Relaxed point defects in FeGe (C2/m)

Each is one defect in a periodic cell, named by the atoms that it adds and removes. Nearby atoms may have rearranged, and its site needn't be the most stable one. Unless it was free, the lattice is the bulk crystal's, which may come from another functional.

As in place of one Fe atom (AsFe31Ge32, net moment 68 μB), relaxed in r2SCAN:
64
Lattice="1.2186 8.0561 -4.7943 1.2186 -8.0561 -4.7943 -12.973 0 4.8262" pbc="T T T"
Fe -0.765 0.002 -6.544
Ge 0.775 -1.972 -6.258
Ge 0.774 1.976 -6.258
Ge -5.091 0.002 -6.183
Ge -2.262 -1.988 -5.478
Ge -2.262 1.991 -5.478
Ge -8.085 0.003 -5.445
Fe 1.194 -3.962 -4.835
Fe -4.642 -2.012 -4.778
Fe 1.178 0.002 -4.816
Fe -4.642 2.017 -4.778
Fe 1.193 3.966 -4.835
Fe -10.491 0.002 -4.738
Ge -1.201 -3.993 -4.117
Ge -7.013 -2.188 -4.115
Ge -1.181 0.002 -4.075
Ge -7.012 2.194 -4.114
Ge -1.201 3.997 -4.118
Ge -10.297 -2.09 -3.468
Ge -10.297 2.094 -3.468
Ge -4.221 0.002 -3.387
Ge -4.208 4.024 -3.35
Ge -4.208 -4.019 -3.35
Fe -2.716 -6.043 -3
Fe -8.627 -3.986 -3.038
Fe -2.711 -2.001 -3.001
Fe -2.711 2.006 -3
Fe -8.626 3.989 -3.039
Fe -2.716 6.048 -3.001
As -8.576 0.003 -2.842
Fe -5.281 -6.032 -2.375
Fe 0.583 -3.993 -2.414
Fe -5.257 -1.996 -2.374
Fe -11.033 0.001 -2.372
Fe -5.256 2.001 -2.374
Fe 0.583 3.997 -2.414
Fe -5.283 6.036 -2.376
Fe -7.823 -6.017 -1.755
Fe -1.944 -4.036 -1.782
Fe -7.721 -2.018 -1.764
Fe -1.947 0.002 -1.771
Fe -7.72 2.022 -1.764
Fe -1.944 4.041 -1.782
Fe -7.823 6.021 -1.755
Ge -6.254 -4.021 -1.365
Ge -0.442 -2.005 -1.406
Ge -0.443 2.009 -1.407
Ge -6.255 4.026 -1.364
Ge -6.123 0.003 -1.265
Ge -9.362 -3.939 -0.712
Ge -3.453 -2.007 -0.664
Ge -3.452 2.011 -0.663
Ge -9.362 3.944 -0.711
Ge -9.413 0.003 -0.488
Fe -5.847 -2.033 0.045
Fe -5.847 2.038 0.045
Ge -8.265 -2.021 0.704
Ge -2.362 0.002 0.741
Ge -8.265 2.026 0.705
Ge -11.32 -1.987 1.436
Ge -11.32 1.991 1.435
Ge -5.439 0.002 1.454
Fe -9.828 0.002 1.862
Fe -12.352 0.002 2.466

As in place of one Ge atom (AsFe32Ge31, net moment 72.2 μB), relaxed in r2SCAN:
64
Lattice="1.2186 8.0561 -4.7943 1.2186 -8.0561 -4.7943 -12.973 0 4.8262" pbc="T T T"
Fe -0.715 0.003 -6.563
Ge 0.782 -2.017 -6.198
Ge -5.083 0.002 -6.179
Ge 0.782 2.021 -6.198
Ge -2.249 -2.007 -5.467
Ge -8.129 0.003 -5.452
Ge -2.25 2.01 -5.467
Fe 1.216 -4.025 -4.799
Fe -4.656 -2.009 -4.777
Fe -4.656 2.014 -4.777
Fe 1.216 4.03 -4.799
Ge -1.183 -4.025 -4.102
Ge -7.058 -2.001 -4.079
Ge -1.176 0.002 -4.096
Ge -7.059 2.008 -4.079
Ge -1.183 4.028 -4.102
Ge -4.225 -4.025 -3.378
Ge -10.118 -2.016 -3.378
Ge -4.226 0.002 -3.377
Ge -10.118 2.021 -3.378
Ge -4.225 4.029 -3.378
Fe -2.713 -6.039 -3.004
Fe -8.6 -4.019 -2.987
Fe -2.718 -2.009 -3.005
Fe -8.595 0.002 -2.988
Fe -2.718 2.014 -3.005
Fe -8.6 4.023 -2.987
Fe -2.713 6.044 -3.004
Fe -5.251 -6.044 -2.376
Fe 0.609 -4.027 -2.399
Fe -5.266 -2.015 -2.378
Fe -11.139 0.002 -2.362
Fe -5.266 2.019 -2.378
Fe 0.609 4.031 -2.399
Fe -5.249 6.048 -2.376
Fe -7.814 -6.037 -1.756
Fe -1.941 -4.023 -1.773
Fe -1.934 0.002 -1.769
Fe -1.941 4.028 -1.773
Fe -7.813 6.041 -1.756
Fe -7.817 -2.012 -1.747
Fe -7.817 2.016 -1.747
Ge -6.294 -4.029 -1.38
Ge -0.427 -2.011 -1.402
Ge -6.265 0.002 -1.37
Ge -0.427 2.015 -1.402
Ge -6.294 4.033 -1.38
Ge -9.356 -4.045 -0.662
Ge -3.471 -2.011 -0.676
As -9.341 0.002 -0.656
Ge -3.471 2.014 -0.676
Ge -9.356 4.052 -0.662
Fe -11.752 -8.054 0.031
Fe -5.873 -2.015 0.019
Fe -11.741 0.002 0.029
Fe -5.874 2.019 0.019
Ge -8.259 -2.074 0.726
Ge -2.399 0.001 0.697
Ge -8.26 2.08 0.725
Ge -11.328 -2.018 1.429
Ge -5.444 0.002 1.412
Ge -11.328 2.022 1.428
Fe -9.806 0.002 1.808
Fe -12.351 0.002 2.428

In in place of one Fe atom (Fe31Ge32In, net moment 68.3 μB), relaxed in r2SCAN:
64
Lattice="1.2186 8.0561 -4.7943 1.2186 -8.0561 -4.7943 -12.973 0 4.8262" pbc="T T T"
Fe -0.767 0.002 -6.549
Ge 0.768 -1.981 -6.25
Ge 0.767 1.985 -6.25
Ge -5.094 0.003 -6.144
Ge -8.114 -0.001 -5.627
Ge -2.269 -1.995 -5.463
Ge -2.269 2 -5.462
Fe 1.194 -3.979 -4.837
Fe -4.656 -2.01 -4.759
Fe 1.178 0.002 -4.826
Fe -4.656 2.016 -4.759
Fe 1.194 3.982 -4.836
Ge -1.197 -3.994 -4.105
Ge -6.998 -2.261 -4.075
Ge -1.212 0.003 -4.094
Ge -6.996 2.267 -4.073
Ge -1.197 3.999 -4.106
Ge -10.301 -2.067 -3.465
Ge -10.305 2.07 -3.466
Ge -4.224 0.002 -3.375
Ge -4.203 -4.027 -3.34
Ge -4.202 4.032 -3.339
In -8.366 0.006 -3.053
Fe -2.726 -6.046 -2.986
Fe -8.625 -4.023 -3.023
Fe -2.716 -2.011 -2.989
Fe -2.715 2.016 -2.989
Fe -8.625 4.027 -3.023
Fe -2.727 6.051 -2.986
Fe -5.281 -6.047 -2.358
Fe 0.598 -4 -2.421
Fe -11.075 0 -2.387
Fe 0.561 0.001 -2.419
Fe 0.597 4.003 -2.421
Fe -5.283 6.052 -2.36
Fe -5.225 -2.012 -2.347
Fe -5.222 2.017 -2.346
Fe -1.946 -4.038 -1.772
Fe -1.975 0.002 -1.761
Fe -1.946 4.043 -1.772
Fe -7.834 -6.048 -1.747
Fe -7.707 -2.144 -1.678
Fe -7.703 2.153 -1.676
Fe -7.835 6.052 -1.748
Ge -6.239 -4.054 -1.353
Ge -0.446 -2.014 -1.418
Ge -0.446 2.017 -1.418
Ge -6.235 4.058 -1.352
Ge -6.115 0.002 -1.238
Ge -9.372 -3.946 -0.704
Ge -9.371 3.948 -0.703
Ge -3.445 -2.017 -0.643
Ge -9.408 0.003 -0.588
Ge -3.444 2.022 -0.641
Fe -0.01 0.001 -0.042
Fe -5.852 -2.031 0.058
Fe -5.85 2.035 0.059
Ge -8.276 -1.989 0.726
Ge -2.385 0.001 0.74
Ge -8.274 1.993 0.726
Ge -11.333 -1.989 1.407
Ge -11.333 1.992 1.408
Ge -5.439 0.002 1.477
Fe -9.803 0.003 1.768

In in place of one Ge atom (Fe32Ge31In, net moment 72.2 μB), relaxed in r2SCAN:
64
Lattice="1.2186 8.0561 -4.7943 1.2186 -8.0561 -4.7943 -12.973 0 4.8262" pbc="T T T"
Fe 2.428 0.003 -9.571
Fe 1.827 -4.03 -7.184
Fe 1.728 0.002 -7.217
Fe 1.826 4.034 -7.184
Fe -0.754 0.002 -6.565
Ge 0.798 -2.012 -6.17
Ge -5.091 0.002 -6.197
Ge 0.798 2.017 -6.17
Ge -2.246 -2.022 -5.472
Ge -8.152 0.003 -5.46
Ge -2.246 2.025 -5.472
Fe -4.649 -2.01 -4.787
Fe 1.124 0.002 -4.783
Fe -4.649 2.014 -4.787
Ge -1.177 -4.026 -4.096
Ge -7.046 -2.008 -4.094
Ge -1.228 0.001 -4.098
Ge -7.046 2.013 -4.094
Ge -1.177 4.03 -4.096
Ge -4.216 -4.019 -3.383
Ge -4.23 0.002 -3.393
Ge -4.216 4.023 -3.383
Ge -10.094 -1.996 -3.322
Ge -10.093 2.001 -3.322
Fe -8.55 0.002 -3.088
Fe -2.714 -6.032 -3.015
Fe -8.594 -4.032 -2.998
Fe -2.715 -2.012 -3.011
Fe -2.715 2.017 -3.011
Fe -8.593 4.036 -2.998
Fe -2.714 6.036 -3.015
Fe -5.242 -6.036 -2.381
Fe -5.254 -2.009 -2.384
Fe 0.567 0.002 -2.392
Fe -5.254 2.013 -2.384
Fe -5.241 6.04 -2.381
Fe -1.927 -4.024 -1.766
Fe -7.769 -2.049 -1.78
Fe -1.943 0.002 -1.767
Fe -7.768 2.053 -1.78
Fe -1.927 4.028 -1.766
Fe -7.803 -6.032 -1.744
Fe -7.803 6.036 -1.744
Ge -6.279 -4.03 -1.383
Ge -0.427 -2.012 -1.384
Ge -6.315 0.002 -1.402
Ge -0.427 2.017 -1.384
Ge -6.279 4.035 -1.383
Ge -9.346 -4.05 -0.669
Ge -3.463 -2.023 -0.683
Ge -3.463 2.026 -0.683
Ge -9.347 4.057 -0.669
In -9.318 0.004 -0.637
Fe -11.742 -4.031 0.046
Fe -5.859 -2.018 0.015
Fe -5.859 2.022 0.015
Fe -11.742 4.035 0.047
Ge -8.251 -2.107 0.732
Ge -2.443 0.001 0.67
Ge -8.25 2.115 0.731
Ge -11.323 -1.994 1.435
Ge -5.454 0.002 1.403
Ge -11.323 1.999 1.435
Fe -9.858 0.001 1.908

Au in place of one Fe atom (AuFe31Ge32, net moment 69.6 μB), relaxed in r2SCAN:
64
Lattice="1.2186 8.0561 -4.7943 1.2186 -8.0561 -4.7943 -12.973 0 4.8262" pbc="T T T"
Fe -0.713 0 -6.599
Ge 0.78 -2.026 -6.172
Ge -5.061 0 -6.171
Ge 0.78 2.026 -6.172
Ge -2.258 -2.038 -5.481
Ge -2.258 2.038 -5.481
Ge -8.024 0 -5.429
Fe 1.219 -4.084 -4.794
Fe -4.659 -2.02 -4.779
Fe 1.219 0 -4.794
Fe -4.659 2.02 -4.779
Fe 1.219 4.084 -4.794
Ge -1.202 0 -4.162
Ge -1.183 -4.06 -4.098
Ge -7.053 -2.023 -4.069
Ge -7.053 2.023 -4.069
Ge -1.183 4.06 -4.098
Ge -4.238 -4.031 -3.382
Ge -4.242 0 -3.388
Ge -4.238 4.031 -3.382
Ge -10.055 -2.055 -3.181
Ge -10.055 2.055 -3.181
Fe -2.731 -6.044 -3.018
Fe -8.572 -4.041 -2.986
Fe -2.74 -2.025 -3.027
Fe -2.74 2.025 -3.027
Fe -8.572 4.041 -2.986
Fe -2.731 6.044 -3.018
Fe -8.559 0 -2.894
Fe 0.621 0 -2.501
Fe -5.268 -6.042 -2.381
Fe 0.609 -4.028 -2.397
Fe -5.268 -2.015 -2.381
Fe -5.268 2.015 -2.381
Fe 0.609 4.028 -2.397
Fe -5.268 6.042 -2.381
Fe -11.157 0 -2.261
Fe -1.977 0 -1.868
Fe -1.964 -4.041 -1.776
Fe -1.964 4.041 -1.776
Fe -7.805 -6.044 -1.744
Fe -7.795 -2.025 -1.735
Fe -7.795 2.025 -1.735
Fe -7.805 6.044 -1.744
Ge -0.481 -2.055 -1.582
Ge -0.481 2.055 -1.582
Ge -6.298 -4.031 -1.38
Ge -6.294 0 -1.374
Ge -6.298 4.031 -1.38
Ge -9.353 -4.06 -0.664
Ge -3.483 -2.023 -0.693
Ge -3.483 2.023 -0.693
Ge -9.353 4.06 -0.664
Ge -9.334 0 -0.6
Fe -5.877 -2.02 0.017
Au 0 0 0
Fe -5.877 2.02 0.017
Ge -8.278 -2.038 0.719
Ge -2.512 0 0.667
Ge -8.278 2.038 0.719
Ge -11.315 -2.026 1.41
Ge -5.475 0 1.409
Ge -11.315 2.026 1.41
Fe -9.823 0 1.837

Au in place of one Ge atom (AuFe32Ge31, net moment 73.5 μB), relaxed in r2SCAN:
64
Lattice="1.2186 8.0561 -4.7943 1.2186 -8.0561 -4.7943 -12.973 0 4.8262" pbc="T T T"
Fe -0.716 0 -6.562
Ge 0.804 -2.013 -6.181
Ge -5.092 0 -6.187
Ge 0.804 2.013 -6.181
Ge -2.249 -2.017 -5.474
Ge -8.137 0 -5.468
Ge -2.249 2.017 -5.474
Fe 1.216 -4.028 -4.783
Fe -4.65 -2.013 -4.782
Fe 1.192 0 -4.776
Fe -4.65 2.013 -4.782
Fe 1.216 4.028 -4.783
Fe -10.533 0 -4.748
Ge -1.193 -4.03 -4.103
Ge -7.055 -2.026 -4.106
Ge -1.214 0 -4.103
Ge -7.055 2.026 -4.106
Ge -1.193 4.03 -4.103
Ge -4.232 -4.024 -3.38
Ge -4.239 0 -3.384
Ge -4.232 4.024 -3.38
Ge -10.083 -2.011 -3.326
Ge -10.083 2.011 -3.326
Fe -8.559 0 -3.116
Fe -2.723 -6.044 -3.012
Fe -8.608 -4.046 -3
Fe -2.726 -2.014 -3.011
Fe -2.726 2.014 -3.011
Fe -8.608 4.046 -3
Fe -2.723 6.044 -3.012
Fe -5.26 -6.04 -2.386
Fe 0.596 -4.024 -2.393
Fe -5.278 -2.001 -2.381
Fe -11.136 0 -2.36
Fe 0.569 0 -2.393
Fe -5.278 2.001 -2.381
Fe 0.596 4.024 -2.393
Fe -5.26 6.04 -2.386
Fe -7.802 -6.035 -1.753
Fe -1.938 -4.03 -1.769
Fe -7.796 -2.071 -1.801
Fe -1.946 0 -1.762
Fe -7.796 2.071 -1.801
Fe -1.938 4.03 -1.769
Fe -7.802 6.035 -1.753
Ge -6.29 -4.033 -1.394
Ge -0.435 -2.016 -1.386
Ge -6.4 0 -1.397
Ge -0.435 2.016 -1.386
Ge -6.29 4.033 -1.394
Ge -9.351 -4.029 -0.666
Ge -3.474 -2.007 -0.68
Ge -3.474 2.007 -0.68
Ge -9.351 4.029 -0.666
Au -9.184 0 -0.598
Fe -5.879 -2.018 0.014
Fe -5.879 2.018 0.014
Ge -8.293 -2.035 0.71
Ge -2.413 0 0.698
Ge -8.293 2.035 0.71
Ge -11.325 -2.01 1.448
Ge -5.462 0 1.404
Ge -11.325 2.01 1.448
Fe -9.876 0 1.894

Be in place of one Fe atom (BeFe31Ge32, net moment 69.6 μB), relaxed in r2SCAN:
64
Lattice="1.2186 8.0561 -4.7943 1.2186 -8.0561 -4.7943 -12.973 0 4.8262" pbc="T T T"
Fe 1.828 -4.011 -7.191
Be 1.828 0 -7.191
Fe 1.828 4.011 -7.191
Fe -0.712 0 -6.554
Ge 0.783 -2.013 -6.214
Ge -5.074 0 -6.174
Ge 0.783 2.013 -6.214
Ge -2.26 -2.019 -5.471
Ge -8.13 0 -5.452
Ge -2.26 2.019 -5.471
Fe 1.198 0 -4.874
Fe 1.219 -4.028 -4.794
Fe -4.659 -2.017 -4.778
Fe -4.659 2.017 -4.778
Fe 1.219 4.028 -4.794
Fe -10.515 0 -4.683
Ge -1.19 -4.021 -4.103
Ge -7.057 -2.019 -4.085
Ge -1.187 0 -4.105
Ge -7.057 2.019 -4.085
Ge -1.19 4.021 -4.103
Ge -4.231 -4.03 -3.38
Ge -4.243 0 -3.383
Ge -4.231 4.03 -3.38
Ge -10.1 -2.013 -3.343
Ge -10.1 2.013 -3.343
Fe -2.705 -6.04 -3
Fe -8.599 -4.039 -2.994
Fe -2.718 -2.001 -3.002
Fe -8.605 0 -3.002
Fe -2.718 2.001 -3.002
Fe -8.599 4.039 -2.994
Fe -2.705 6.04 -3
Fe -5.267 -6.041 -2.382
Fe -5.269 -2.015 -2.38
Fe 0.609 0 -2.397
Fe -5.269 2.015 -2.38
Fe -5.267 6.041 -2.382
Fe -7.818 -6.055 -1.76
Fe -1.937 -4.017 -1.768
Fe -7.831 -2.016 -1.762
Fe -1.915 0 -1.76
Fe -7.831 2.016 -1.762
Fe -1.937 4.017 -1.768
Fe -7.818 6.055 -1.76
Ge -6.305 -4.026 -1.382
Ge -0.415 -2.006 -1.374
Ge -6.31 0 -1.384
Ge -0.415 2.006 -1.374
Ge -6.305 4.026 -1.382
Ge -9.345 -4.035 -0.659
Ge -3.473 -2.003 -0.672
Ge -9.388 0 -0.689
Ge -3.473 2.003 -0.672
Ge -9.345 4.035 -0.659
Fe -5.877 -2.01 0.016
Fe -5.877 2.01 0.016
Ge -8.281 -2.003 0.704
Ge -2.366 0 0.721
Ge -8.281 2.003 0.704
Ge -11.34 -2.006 1.406
Ge -5.444 0 1.416
Ge -11.34 2.006 1.406
Fe -9.839 0 1.792

Be in place of one Ge atom (BeFe32Ge31, net moment 73 μB), relaxed in r2SCAN:
64
Lattice="1.2186 8.0561 -4.7943 1.2186 -8.0561 -4.7943 -12.973 0 4.8262" pbc="T T T"
Fe -0.696 0 -6.558
Ge 0.834 -2.005 -6.181
Ge -5.081 0 -6.158
Ge 0.834 2.005 -6.181
Ge -2.26 -2.018 -5.481
Ge -8.117 0 -5.47
Ge -2.26 2.018 -5.481
Fe -4.658 -2.02 -4.774
Fe -4.658 2.02 -4.774
Ge -1.185 -4.032 -4.101
Ge -7.07 -2.035 -4.095
Ge -1.182 0 -4.105
Ge -7.07 2.035 -4.095
Ge -1.185 4.032 -4.101
Ge -4.245 -4.035 -3.382
Ge -4.236 0 -3.379
Ge -4.245 4.035 -3.382
Ge -10.075 -2.01 -3.318
Ge -10.075 2.01 -3.318
Fe -2.729 -6.049 -3.008
Fe -8.596 -4.042 -2.988
Fe -2.722 -2.02 -3.009
Fe -8.604 0 -2.966
Fe -2.722 2.02 -3.009
Fe -8.596 4.042 -2.988
Fe -2.729 6.049 -3.008
Fe -5.311 -6.039 -2.396
Fe -11.14 -4.04 -2.358
Fe -5.276 -2.002 -2.382
Fe 0.6 0 -2.391
Fe -5.276 2.002 -2.382
Fe -11.14 4.04 -2.358
Fe -5.311 6.039 -2.396
Fe -11.056 0 -2.332
Fe -7.81 -6.05 -1.765
Fe -1.927 -4.04 -1.769
Fe -7.827 -2.021 -1.76
Fe -1.938 0 -1.763
Fe -7.827 2.021 -1.76
Fe -1.927 4.04 -1.769
Fe -7.81 6.05 -1.765
Ge -6.323 -4.025 -1.392
Ge -0.423 -2.014 -1.387
Ge -6.418 0 -1.392
Ge -0.423 2.014 -1.387
Ge -6.323 4.025 -1.392
Ge -3.476 -2.004 -0.675
Be -9.328 0 -0.668
Ge -3.476 2.004 -0.675
Ge -9.337 -3.977 -0.647
Ge -9.337 3.977 -0.647
Fe -11.747 -4.037 0.044
Fe -5.891 -2.005 0.008
Fe -11.717 0 0.042
Fe -5.891 2.005 0.008
Fe -11.747 4.037 0.044
Ge -8.337 -1.833 0.658
Ge -2.379 0 0.718
Ge -8.337 1.833 0.658
Ge -11.305 -2.01 1.423
Ge -5.456 0 1.419
Ge -11.305 2.01 1.423
Fe -9.816 0 1.734
Fe -12.965 0 4.823

Ag in place of one Fe atom (AgFe31Ge32, net moment 69.6 μB), relaxed in r2SCAN:
64
Lattice="1.2186 8.0561 -4.7943 1.2186 -8.0561 -4.7943 -12.973 0 4.8262" pbc="T T T"
Fe -0.714 0 -6.584
Ge 0.784 -2.028 -6.172
Ge -5.063 0 -6.167
Ge 0.784 2.028 -6.172
Ge -2.256 -2.036 -5.48
Ge -2.256 2.036 -5.48
Ge -8.029 0 -5.446
Fe 1.219 -4.091 -4.794
Fe -4.656 -2.02 -4.778
Fe 1.219 0 -4.794
Fe -4.656 2.02 -4.778
Fe 1.219 4.091 -4.794
Ge -1.182 -4.06 -4.1
Ge -7.055 -2.019 -4.072
Ge -1.203 0 -4.148
Ge -7.055 2.019 -4.072
Ge -1.182 4.06 -4.1
Ge -4.237 -4.032 -3.381
Ge -4.241 0 -3.386
Ge -4.237 4.032 -3.381
Ge -10.055 -2.055 -3.187
Ge -10.055 2.055 -3.187
Fe -2.734 -6.047 -3.018
Fe -8.572 -4.043 -2.981
Fe -2.74 -2.023 -3.026
Fe -2.74 2.023 -3.026
Fe -8.572 4.043 -2.981
Fe -2.734 6.047 -3.018
Fe -8.567 0 -2.915
Fe 0.624 0 -2.49
Fe -5.268 -6.044 -2.381
Fe 0.609 -4.028 -2.397
Fe -5.268 -2.016 -2.381
Fe -5.268 2.016 -2.381
Fe 0.609 4.028 -2.397
Fe -5.268 6.044 -2.381
Fe -11.159 0 -2.272
Fe -1.964 -4.043 -1.781
Fe -1.968 0 -1.848
Fe -1.964 4.043 -1.781
Fe -7.801 -6.047 -1.745
Fe -7.796 -2.023 -1.737
Fe -7.796 2.023 -1.737
Fe -7.801 6.047 -1.745
Ge -0.48 -2.055 -1.575
Ge -0.48 2.055 -1.575
Ge -6.299 -4.032 -1.381
Ge -6.295 0 -1.377
Ge -6.299 4.032 -1.381
Ge -9.354 -4.06 -0.662
Ge -3.481 -2.019 -0.691
Ge -3.481 2.019 -0.691
Ge -9.354 4.06 -0.662
Ge -9.332 0 -0.614
Fe -5.879 -2.02 0.015
Ag 0 0 0
Fe -5.879 2.02 0.015
Ge -8.28 -2.036 0.718
Ge -2.507 0 0.684
Ge -8.28 2.036 0.718
Ge -11.319 -2.028 1.41
Ge -5.472 0 1.405
Ge -11.319 2.028 1.41
Fe -9.821 0 1.822

Ag in place of one Ge atom (AgFe32Ge31, net moment 73.4 μB), relaxed in r2SCAN:
64
Lattice="1.2186 8.0561 -4.7943 1.2186 -8.0561 -4.7943 -12.973 0 4.8262" pbc="T T T"
Fe 1.8 0 -7.194
Fe -0.729 0 -6.565
Ge 0.817 -2.013 -6.169
Ge -5.092 0 -6.188
Ge 0.817 2.013 -6.169
Ge -2.248 -2.022 -5.476
Ge -8.141 0 -5.475
Ge -2.248 2.022 -5.476
Fe -4.65 -2.014 -4.785
Fe 1.168 0 -4.773
Fe -4.65 2.014 -4.785
Fe -10.536 0 -4.748
Ge -1.188 -4.032 -4.1
Ge -7.055 -2.023 -4.106
Ge -1.223 0 -4.104
Ge -7.055 2.023 -4.106
Ge -1.188 4.032 -4.1
Ge -4.233 -4.025 -3.385
Ge -4.24 0 -3.386
Ge -4.233 4.025 -3.385
Ge -10.074 -2.001 -3.295
Ge -10.074 2.001 -3.295
Fe -8.554 0 -3.118
Fe -2.725 -6.04 -3.016
Fe -8.604 -4.044 -2.998
Fe -2.725 -2.017 -3.012
Fe -2.725 2.017 -3.012
Fe -8.604 4.044 -2.998
Fe -2.725 6.04 -3.016
Fe -5.261 -6.038 -2.388
Fe 0.6 -4.017 -2.389
Fe -5.274 -2.003 -2.384
Fe 0.558 0 -2.391
Fe -5.274 2.003 -2.384
Fe 0.6 4.017 -2.389
Fe -5.261 6.038 -2.388
Fe -7.802 -6.037 -1.753
Fe -1.931 -4.033 -1.767
Fe -7.788 -2.07 -1.796
Fe -1.949 0 -1.764
Fe -7.788 2.07 -1.796
Fe -1.931 4.033 -1.767
Fe -7.802 6.037 -1.753
Ge -6.291 -4.033 -1.394
Ge -0.433 -2.014 -1.382
Ge -6.409 0 -1.41
Ge -0.433 2.014 -1.382
Ge -6.291 4.033 -1.394
Ge -9.346 -4.029 -0.662
Ge -3.474 -2.01 -0.682
Ge -3.474 2.01 -0.682
Ge -9.346 4.029 -0.662
Ag -9.214 0 -0.618
Fe -11.75 -4.038 0.05
Fe -5.88 -2.014 0.01
Fe -5.88 2.014 0.01
Fe -11.75 4.038 0.05
Ge -8.297 -2.028 0.71
Ge -2.423 0 0.689
Ge -8.297 2.028 0.71
Ge -11.313 -2.001 1.435
Ge -5.463 0 1.401
Ge -11.313 2.001 1.435
Fe -9.871 0 1.887

Sb in place of one Fe atom (Fe31Ge32Sb, net moment 67.8 μB), relaxed in r2SCAN:
64
Lattice="1.2186 8.0561 -4.7943 1.2186 -8.0561 -4.7943 -12.973 0 4.8262" pbc="T T T"
Fe -0.785 0 -6.549
Ge 0.755 -1.974 -6.261
Ge 0.755 1.974 -6.261
Ge -5.093 0 -6.155
Ge -8.11 0 -5.602
Ge -2.274 -1.99 -5.474
Ge -2.274 1.99 -5.474
Fe 1.187 -3.961 -4.844
Fe -4.651 -2.011 -4.763
Fe 1.157 0 -4.823
Fe -4.651 2.011 -4.763
Fe 1.187 3.961 -4.844
Ge -1.206 -3.985 -4.115
Ge -6.978 -2.314 -4.093
Ge -1.214 0 -4.093
Ge -6.978 2.314 -4.093
Ge -1.206 3.985 -4.115
Ge -10.359 -2.097 -3.492
Ge -10.359 2.097 -3.492
Ge -4.224 0 -3.372
Ge -4.201 -4.028 -3.332
Ge -4.201 4.028 -3.332
Fe -2.723 -6.045 -2.992
Fe -8.633 -4.018 -3.036
Fe -2.715 -2.01 -2.995
Sb -8.444 0 -2.992
Fe -2.715 2.01 -2.995
Fe -8.633 4.018 -3.036
Fe -2.723 6.045 -2.992
Fe -5.294 -6.043 -2.363
Fe 0.582 -3.991 -2.418
Fe -5.23 -2.009 -2.35
Fe -11.068 0 -2.384
Fe 0.554 0 -2.397
Fe -5.23 2.009 -2.35
Fe 0.582 3.991 -2.418
Fe -5.294 6.043 -2.363
Fe -1.948 -4.041 -1.78
Fe -1.972 0 -1.774
Fe -1.948 4.041 -1.78
Fe -7.84 -6.04 -1.744
Fe -7.681 -2.107 -1.725
Fe -7.681 2.107 -1.725
Fe -7.84 6.04 -1.744
Ge -0.456 -2.011 -1.419
Ge -0.456 2.011 -1.419
Ge -6.229 -4.044 -1.344
Ge -6.229 4.044 -1.344
Ge -6.069 0 -1.224
Ge -9.378 -3.91 -0.719
Ge -9.378 3.91 -0.719
Ge -3.443 -2.019 -0.647
Ge -3.443 2.019 -0.647
Ge -9.45 0 -0.521
Fe -5.843 -2.039 0.065
Fe -5.843 2.039 0.065
Ge -8.27 -1.995 0.715
Ge -2.384 0 0.736
Ge -8.27 1.995 0.715
Ge -11.335 -1.98 1.422
Ge -11.335 1.98 1.422
Ge -5.438 0 1.481
Fe -9.811 0 1.802
Fe -12.958 0 4.817

Sb in place of one Ge atom (Fe32Ge31Sb, net moment 71.6 μB), relaxed in r2SCAN:
64
Lattice="1.2186 8.0561 -4.7943 1.2186 -8.0561 -4.7943 -12.973 0 4.8262" pbc="T T T"
Fe 1.759 0.002 -7.215
Fe -0.744 0.003 -6.569
Ge 0.772 -2.015 -6.19
Ge -5.096 0.002 -6.202
Ge 0.772 2.02 -6.19
Ge -2.248 -2.011 -5.468
Ge -2.248 2.013 -5.468
Ge -8.158 0.002 -5.45
Fe 1.205 -8.054 -4.787
Fe 1.22 -4.023 -4.795
Fe -4.654 -2.005 -4.784
Fe 1.165 0.002 -4.791
Fe -4.655 2.01 -4.785
Fe 1.22 4.028 -4.795
Ge -1.181 -4.021 -4.1
Ge -7.049 -1.995 -4.081
Ge -1.204 0.001 -4.099
Ge -7.05 1.999 -4.081
Ge -1.181 4.024 -4.1
Ge -4.211 -4.016 -3.376
Ge -10.124 -2.009 -3.373
Ge -4.224 0.002 -3.389
Ge -10.124 2.014 -3.372
Ge -4.211 4.02 -3.377
Fe -8.57 0.002 -3.06
Fe -2.71 -6.033 -3.011
Fe -8.599 -4.02 -2.997
Fe -2.715 -2.008 -3.008
Fe -2.715 2.013 -3.008
Fe -8.599 4.024 -2.997
Fe -2.71 6.038 -3.011
Fe -5.231 -6.041 -2.373
Fe 0.602 -4.03 -2.399
Fe -5.257 -2.013 -2.379
Fe 0.587 0.002 -2.399
Fe -5.257 2.018 -2.38
Fe 0.602 4.035 -2.399
Fe -5.231 6.046 -2.373
Fe -1.939 -4.018 -1.77
Fe -7.788 -2.028 -1.761
Fe -1.94 0.003 -1.772
Fe -7.788 2.032 -1.762
Fe -1.939 4.023 -1.77
Fe -7.812 -6.028 -1.747
Fe -7.812 6.031 -1.747
Ge -6.275 -4.031 -1.377
Ge -0.432 -2.013 -1.398
Ge -6.229 0.002 -1.368
Ge -0.432 2.018 -1.398
Ge -6.275 4.036 -1.377
Ge -9.361 -4.078 -0.677
Ge -3.463 -2.022 -0.681
Ge -3.463 2.025 -0.681
Ge -9.361 4.083 -0.677
Sb -9.305 0.004 -0.626
Fe -5.855 -2.025 0.023
Fe -5.855 2.029 0.023
Ge -8.221 -2.186 0.747
Ge -2.43 0.001 0.677
Ge -8.22 2.192 0.747
Ge -11.338 -2.008 1.438
Ge -5.449 0.002 1.408
Ge -11.337 2.012 1.437
Fe -9.847 0.001 1.9
